Relaxed structures from a DFT study of an ordered alloy with Be on 1 of 8 Al sites in AlN (P63mc); wurtzite structure, neutral Al7BeN8 cell of symmetry P3m1, in tension along [0001]

They can include metastable forms, forms that only their symmetry keeps from distorting, and reference structures, such as a clean host or a free molecule. Many lattices were held, and may come from another functional.

The crystal with its guest (Al7BeN8), relaxed in r2SCAN with its tensile strain held at 1% and its other strains free:
{"group": "P3m1", "cell": {"a": 6.161, "c": 4.949}, "sites": [["Al", "1a", 0, 0, 0.498], ["Al", "3d", 0.1667, 0.3334, 0.9971], ["Al", "3d", 0.5026, 0.0053, 0.4971], ["Be", "1c", "2/3", "1/3", 0.0026], ["N", "1a", 0, 0, 0.8794], ["N", "1c", "2/3", "1/3", 0.365], ["N", "3d", 0.1669, 0.3337, 0.3809], ["N", "3d", 0.5043, 0.0087, 0.8819]]}

The crystal with its guest (Al7BeN8), relaxed in r2SCAN with its tensile strain held at 2.5% and its other strains free:
{"group": "P3m1", "cell": {"a": 6.136, "c": 5.023}, "sites": [["Al", "1a", 0, 0, 0.4999], ["Al", "3d", 0.1665, 0.333, 0.9999], ["Al", "3d", 0.5026, 0.0052, 0.5011], ["Be", "1c", "2/3", "1/3", 0.9909], ["N", "1a", 0, 0, 0.1228], ["N", "1c", "2/3", "1/3", 0.6384], ["N", "3d", 0.1667, 0.3333, 0.6216], ["N", "3d", 0.5038, 0.0076, 0.1214]]}

The crystal with its guest (Al7BeN8), relaxed in r2SCAN with its tensile strain held at 5% and its other strains free:
{"group": "P3m1", "cell": {"a": 6.105, "c": 5.145}, "sites": [["Al", "1a", 0, 0, 0.4975], ["Al", "3d", 0.1663, 0.3326, 0.9964], ["Al", "3d", 0.5024, 0.0048, 0.499], ["Be", "1c", "2/3", "1/3", 0.9875], ["N", "1a", 0, 0, 0.1255], ["N", "1c", "2/3", "1/3", 0.64], ["N", "3d", 0.1665, 0.333, 0.6242], ["N", "3d", 0.5034, 0.0067, 0.1248]]}

The crystal with its guest (Al7BeN8), relaxed in r2SCAN with its tensile strain held at 7.5% and its other strains free:
{"group": "P3m1", "cell": {"a": 6.085, "c": 5.268}, "sites": [["Al", "1c", "2/3", "1/3", 0.5038], ["Al", "3d", 0.169, 0.3379, 0.5023], ["Al", "3d", 0.3339, 0.1669, 0.0054], ["Be", "1b", "1/3", "2/3", 0.0111], ["N", "1b", "1/3", "2/3", 0.3611], ["N", "1c", "2/3", "1/3", 0.8729], ["N", "3d", 0.17, 0.3399, 0.8735], ["N", "3d", 0.3336, 0.1668, 0.3744]]}

The crystal with its guest (Al7BeN8), relaxed in r2SCAN with its tensile strain held at 10% and its other strains free:
{"group": "P3m1", "cell": {"a": 6.068, "c": 5.39}, "sites": [["Al", "1c", "2/3", "1/3", 0.4952], ["Al", "3d", 0.1689, 0.3378, 0.4966], ["Al", "3d", 0.3338, 0.1669, 0.9931], ["Be", "1b", "1/3", "2/3", 0.9942], ["N", "1b", "1/3", "2/3", 0.6362], ["N", "1c", "2/3", "1/3", 0.1277], ["N", "3d", 0.1699, 0.3398, 0.1273], ["N", "3d", 0.3337, 0.1668, 0.6265]]}

The crystal with its guest (Al7BeN8), relaxed in r2SCAN with its tensile strain held at 12.5% and its other strains free:
{"group": "P3m1", "cell": {"a": 6.096, "c": 5.513}, "sites": [["Al", "1a", 0, 0, 0.4965], ["Al", "3d", 0.0115, 0.5057, 0.4876], ["Al", "3d", 0.1664, 0.3327, 0.9956], ["Be", "1c", "2/3", "1/3", 0.1294], ["N", "1a", 0, 0, 0.1275], ["N", "1c", "2/3", "1/3", 0.5198], ["N", "3d", 0.1666, 0.3333, 0.6274], ["N", "3d", 0.5002, 0.0004, 0.1264]]}

The crystal with its guest (Al7BeN8), relaxed in r2SCAN with its tensile strain held at 8.75% and its other strains free:
{"group": "P3m1", "cell": {"a": 6.075, "c": 5.329}, "sites": [["Al", "1a", 0, 0, 0.5044], ["Al", "3d", 0.1664, 0.3328, 0.0063], ["Al", "3d", 0.5022, 0.0045, 0.503], ["Be", "1c", "2/3", "1/3", 0.008], ["N", "1a", 0, 0, 0.8726], ["N", "1c", "2/3", "1/3", 0.3625], ["N", "3d", 0.1665, 0.333, 0.3739], ["N", "3d", 0.5032, 0.0065, 0.8731]]}

The crystal with its guest (Al7BeN8), relaxed in r2SCAN with its tensile strain held at 11.56% and its other strains free:
{"group": "P3m1", "cell": {"a": 6.058, "c": 5.467}, "sites": [["Al", "1c", "2/3", "1/3", 0.4948], ["Al", "3d", 0.1688, 0.3375, 0.4946], ["Al", "3d", 0.3332, 0.1666, 0.9923], ["Be", "1b", "1/3", "2/3", 0.0133], ["N", "1b", "1/3", "2/3", 0.6266], ["N", "1c", "2/3", "1/3", 0.1275], ["N", "3d", 0.1698, 0.3397, 0.1273], ["N", "3d", 0.3335, 0.1668, 0.6264]]}

The crystal with its guest (Al7BeN8), relaxed in r2SCAN with its tensile strain held at 11.25% and its other strains free:
{"group": "P3m1", "cell": {"a": 6.06, "c": 5.451}, "sites": [["Al", "1b", "1/3", "2/3", 0.4949], ["Al", "3d", 0, 0.5, 0.9924], ["Al", "3d", 0.329, 0.1645, 0.4954], ["Be", "1a", 0, 0, 0.0072], ["N", "1a", 0, 0, 0.6298], ["N", "1b", "1/3", "2/3", 0.1274], ["N", "3d", 0.0002, 0.5001, 0.6264], ["N", "3d", 0.327, 0.1635, 0.1274]]}

The crystal with its guest (Al7BeN8), relaxed in PBEsol with its tensile strain held at 1% and its other strains free:
{"group": "P3m1", "cell": {"a": 6.176, "c": 4.95}, "sites": [["Al", "1a", 0, 0, 0.5024], ["Al", "3d", 0.167, 0.3339, 0.0035], ["Al", "3d", 0.5029, 0.0059, 0.5029], ["Be", "1c", "2/3", "1/3", 0.9986], ["N", "1a", 0, 0, 0.1202], ["N", "1c", "2/3", "1/3", 0.6369], ["N", "3d", 0.167, 0.334, 0.6186], ["N", "3d", 0.5054, 0.0108, 0.117]]}

The crystal with its guest (Al7BeN8), relaxed in PBEsol with its tensile strain held at 2.5% and its other strains free:
{"group": "P3m1", "cell": {"a": 6.151, "c": 5.024}, "sites": [["Al", "1c", "2/3", "1/3", 0.5002], ["Al", "3d", 0.1696, 0.3391, 0.5009], ["Al", "3d", 0.3331, 0.1665, 0.0005], ["Be", "1b", "1/3", "2/3", 0.9937], ["N", "1b", "1/3", "2/3", 0.6399], ["N", "1c", "2/3", "1/3", 0.1224], ["N", "3d", 0.1716, 0.3433, 0.1202], ["N", "3d", 0.333, 0.1665, 0.621]]}

The crystal with its guest (Al7BeN8), relaxed in PBEsol with its tensile strain held at 5% and its other strains free:
{"group": "P3m1", "cell": {"a": 6.114, "c": 5.147}, "sites": [["Al", "1b", "1/3", "2/3", 0.4973], ["Al", "3d", 0.0002, 0.5001, 0.9966], ["Al", "3d", 0.3279, 0.164, 0.4984], ["Be", "1a", 0, 0, 0.989], ["N", "1a", 0, 0, 0.6425], ["N", "1b", "1/3", "2/3", 0.1255], ["N", "3d", 0.0001, 0.5, 0.6242], ["N", "3d", 0.3243, 0.1622, 0.1241]]}

The crystal with its guest (Al7BeN8), relaxed in PBEsol with its tensile strain held at 7.5% and its other strains free:
{"group": "P3m1", "cell": {"a": 6.09, "c": 5.269}, "sites": [["Al", "1c", "2/3", "1/3", 0.5045], ["Al", "3d", 0.1692, 0.3385, 0.5032], ["Al", "3d", 0.3335, 0.1667, 0.0057], ["Be", "1b", "1/3", "2/3", 0.0097], ["N", "1b", "1/3", "2/3", 0.3581], ["N", "1c", "2/3", "1/3", 0.8727], ["N", "3d", 0.171, 0.342, 0.874], ["N", "3d", 0.3335, 0.1667, 0.3742]]}

The crystal with its guest (Al7BeN8), relaxed in PBEsol with its tensile strain held at 10% and its other strains free:
{"group": "P3m1", "cell": {"a": 6.073, "c": 5.392}, "sites": [["Al", "1b", "1/3", "2/3", 0.4944], ["Al", "3d", 0, 0.5, 0.9928], ["Al", "3d", 0.3284, 0.1642, 0.4957], ["Be", "1a", 0, 0, 0.9937], ["N", "1a", 0, 0, 0.64], ["N", "1b", "1/3", "2/3", 0.1284], ["N", "3d", 0.0002, 0.5001, 0.6268], ["N", "3d", 0.3248, 0.1624, 0.1271]]}

The crystal with its guest (Al7BeN8), relaxed in PBEsol with its tensile strain held at 11.25% and its other strains free:
{"group": "P3m1", "cell": {"a": 6.065, "c": 5.453}, "sites": [["Al", "1a", 0, 0, 0.4941], ["Al", "3d", 0.1668, 0.3336, 0.9922], ["Al", "3d", 0.5024, 0.0047, 0.4947], ["Be", "1c", "2/3", "1/3", 0.0016], ["N", "1a", 0, 0, 0.1285], ["N", "1c", "2/3", "1/3", 0.6357], ["N", "3d", 0.1666, 0.3332, 0.6271], ["N", "3d", 0.5041, 0.0083, 0.1274]]}

The crystal with its guest (Al7BeN8), relaxed in PBEsol with its tensile strain held at 15% and its other strains free, with forces of up to 0.14 eV/Å left:
{"group": "P3m1", "cell": {"a": 6.089, "c": 5.637}, "sites": [["Al", "1c", "2/3", "1/3", 0.4964], ["Al", "3d", 0.1605, 0.321, 0.4848], ["Al", "3d", 0.3329, 0.1664, 0.9924], ["Be", "1b", "1/3", "2/3", 0.1575], ["N", "1b", "1/3", "2/3", 0.5031], ["N", "1c", "2/3", "1/3", 0.1268], ["N", "3d", 0.1653, 0.3306, 0.1286], ["N", "3d", 0.3333, 0.1667, 0.6276]]}

The crystal with its guest (Al7BeN8), relaxed in PBEsol with its tensile strain held at 13.75% and its other strains free, with forces of up to 0.11 eV/Å left:
{"group": "P3m1", "cell": {"a": 6.098, "c": 5.575}, "sites": [["Al", "1c", "2/3", "1/3", 0.4956], ["Al", "3d", 0.1609, 0.3217, 0.4866], ["Al", "3d", 0.333, 0.1665, 0.9927], ["Be", "1b", "1/3", "2/3", 0.1486], ["N", "1b", "1/3", "2/3", 0.508], ["N", "1c", "2/3", "1/3", 0.1277], ["N", "3d", 0.1658, 0.3316, 0.1271], ["N", "3d", 0.3336, 0.1668, 0.6283]]}

The crystal with its guest (Al7BeN8), relaxed in PBEsol with its tensile strain held at 12.81% and its other strains free:
{"group": "P3m1", "cell": {"a": 6.057, "c": 5.529}, "sites": [["Al", "1c", "2/3", "1/3", 0.4937], ["Al", "3d", 0.1688, 0.3376, 0.4927], ["Al", "3d", 0.3325, 0.1663, 0.9915], ["Be", "1b", "1/3", "2/3", 0.0226], ["N", "1b", "1/3", "2/3", 0.6245], ["N", "1c", "2/3", "1/3", 0.1281], ["N", "3d", 0.1706, 0.3411, 0.1273], ["N", "3d", 0.3333, 0.1667, 0.6269]]}

The crystal with its guest (Al7BeN8), relaxed in PBEsol with its tensile strain held at 12.5% and its other strains free:
{"group": "P3m1", "cell": {"a": 6.059, "c": 5.514}, "sites": [["Al", "1b", "1/3", "2/3", 0.494], ["Al", "3d", 0.329, 0.1645, 0.4929], ["Al", "3d", 0.5004, 0.0007, 0.9916], ["Be", "1a", 0, 0, 0.0174], ["N", "1a", 0, 0, 0.6271], ["N", "1b", "1/3", "2/3", 0.1282], ["N", "3d", 0.0001, 0.5, 0.627], ["N", "3d", 0.3257, 0.1628, 0.1275]]}

The crystal with its guest (Al7BeN8), relaxed in RPBE with its tensile strain held at 1% and its other strains free:
{"group": "P3m1", "cell": {"a": 6.237, "c": 5.024}, "sites": [["Al", "1a", 0, 0, 0.5017], ["Al", "3d", 0.1669, 0.3337, 0.0027], ["Al", "3d", 0.5028, 0.0056, 0.5024], ["Be", "1c", "2/3", "1/3", 0.9967], ["N", "1a", 0, 0, 0.1208], ["N", "1c", "2/3", "1/3", 0.6365], ["N", "3d", 0.1668, 0.3337, 0.6194], ["N", "3d", 0.5048, 0.0095, 0.1183]]}

The crystal with its guest (Al7BeN8), relaxed in RPBE with its tensile strain held at 2.5% and its other strains free:
{"group": "P3m1", "cell": {"a": 6.213, "c": 5.098}, "sites": [["Al", "1a", 0, 0, 0.4998], ["Al", "3d", 0.1667, 0.3333, 0.9999], ["Al", "3d", 0.5027, 0.0054, 0.5007], ["Be", "1c", "2/3", "1/3", 0.9917], ["N", "1a", 0, 0, 0.1229], ["N", "1c", "2/3", "1/3", 0.6393], ["N", "3d", 0.1667, 0.3334, 0.6216], ["N", "3d", 0.5043, 0.0086, 0.1213]]}

The crystal with its guest (Al7BeN8), relaxed in RPBE with its tensile strain held at 5% and its other strains free:
{"group": "P3m1", "cell": {"a": 6.182, "c": 5.223}, "sites": [["Al", "1b", "1/3", "2/3", 0.4975], ["Al", "3d", 0.0003, 0.5002, 0.9965], ["Al", "3d", 0.3283, 0.1642, 0.4986], ["Be", "1a", 0, 0, 0.9884], ["N", "1a", 0, 0, 0.6409], ["N", "1b", "1/3", "2/3", 0.1255], ["N", "3d", 0.0002, 0.5001, 0.6243], ["N", "3d", 0.3255, 0.1628, 0.1245]]}

The crystal with its guest (Al7BeN8), relaxed in RPBE with its tensile strain held at 7.5% and its other strains free:
{"group": "P3m1", "cell": {"a": 6.161, "c": 5.347}, "sites": [["Al", "1c", "2/3", "1/3", 0.4959], ["Al", "3d", 0.1691, 0.3382, 0.4972], ["Al", "3d", 0.3336, 0.1668, 0.9948], ["Be", "1b", "1/3", "2/3", 0.9906], ["N", "1b", "1/3", "2/3", 0.6397], ["N", "1c", "2/3", "1/3", 0.1268], ["N", "3d", 0.1705, 0.341, 0.1259], ["N", "3d", 0.3336, 0.1668, 0.6257]]}

The crystal with its guest (Al7BeN8), relaxed in RPBE with its tensile strain held at 10% and its other strains free:
{"group": "P3m1", "cell": {"a": 6.146, "c": 5.471}, "sites": [["Al", "1c", "2/3", "1/3", 0.4953], ["Al", "3d", 0.169, 0.3381, 0.4965], ["Al", "3d", 0.3334, 0.1667, 0.9937], ["Be", "1b", "1/3", "2/3", 0.9963], ["N", "1b", "1/3", "2/3", 0.6366], ["N", "1c", "2/3", "1/3", 0.1273], ["N", "3d", 0.1705, 0.341, 0.1264], ["N", "3d", 0.3336, 0.1668, 0.6262]]}

The crystal with its guest (Al7BeN8), relaxed in RPBE with its tensile strain held at 12.5% and its other strains free:
{"group": "P3m1", "cell": {"a": 6.173, "c": 5.596}, "sites": [["Al", "1a", 0, 0, 0.4971], ["Al", "3d", 0.0114, 0.5057, 0.4864], ["Al", "3d", 0.1668, 0.3336, 0.9949], ["Be", "1c", "2/3", "1/3", 0.1399], ["N", "1a", 0, 0, 0.1272], ["N", "1c", "2/3", "1/3", 0.5124], ["N", "3d", 0.0008, 0.5004, 0.1267], ["N", "3d", 0.1666, 0.3333, 0.6279]]}

The crystal with its guest (Al7BeN8), relaxed in RPBE with its tensile strain held at 8.75% and its other strains free:
{"group": "P3m1", "cell": {"a": 6.152, "c": 5.409}, "sites": [["Al", "1b", "1/3", "2/3", 0.4957], ["Al", "3d", 0.0002, 0.5001, 0.994], ["Al", "3d", 0.3286, 0.1643, 0.4967], ["Be", "1a", 0, 0, 0.9937], ["N", "1a", 0, 0, 0.638], ["N", "1b", "1/3", "2/3", 0.1273], ["N", "3d", 0.0003, 0.5001, 0.626], ["N", "3d", 0.3257, 0.1629, 0.1264]]}

The crystal with its guest (Al7BeN8), relaxed in RPBE with its tensile strain held at 10.94% and its other strains free:
{"group": "P3m1", "cell": {"a": 6.14, "c": 5.518}, "sites": [["Al", "1c", "2/3", "1/3", 0.5046], ["Al", "3d", 0.1689, 0.3379, 0.5052], ["Al", "3d", 0.3329, 0.1665, 0.0071], ["Be", "1b", "1/3", "2/3", 0.9879], ["N", "1b", "1/3", "2/3", 0.3716], ["N", "1c", "2/3", "1/3", 0.8729], ["N", "3d", 0.1703, 0.3407, 0.8735], ["N", "3d", 0.3335, 0.1667, 0.3739]]}

The crystal with its guest (Al7BeN8), relaxed in RPBE with its tensile strain held at 10.63% and its other strains free:
{"group": "P3m1", "cell": {"a": 6.142, "c": 5.503}, "sites": [["Al", "1a", 0, 0, 0.4955], ["Al", "3d", 0.1668, 0.3335, 0.9932], ["Al", "3d", 0.5023, 0.0045, 0.4954], ["Be", "1c", "2/3", "1/3", 0.005], ["N", "1a", 0, 0, 0.1274], ["N", "1c", "2/3", "1/3", 0.6318], ["N", "3d", 0.1666, 0.3331, 0.6262], ["N", "3d", 0.5037, 0.0075, 0.1266]]}
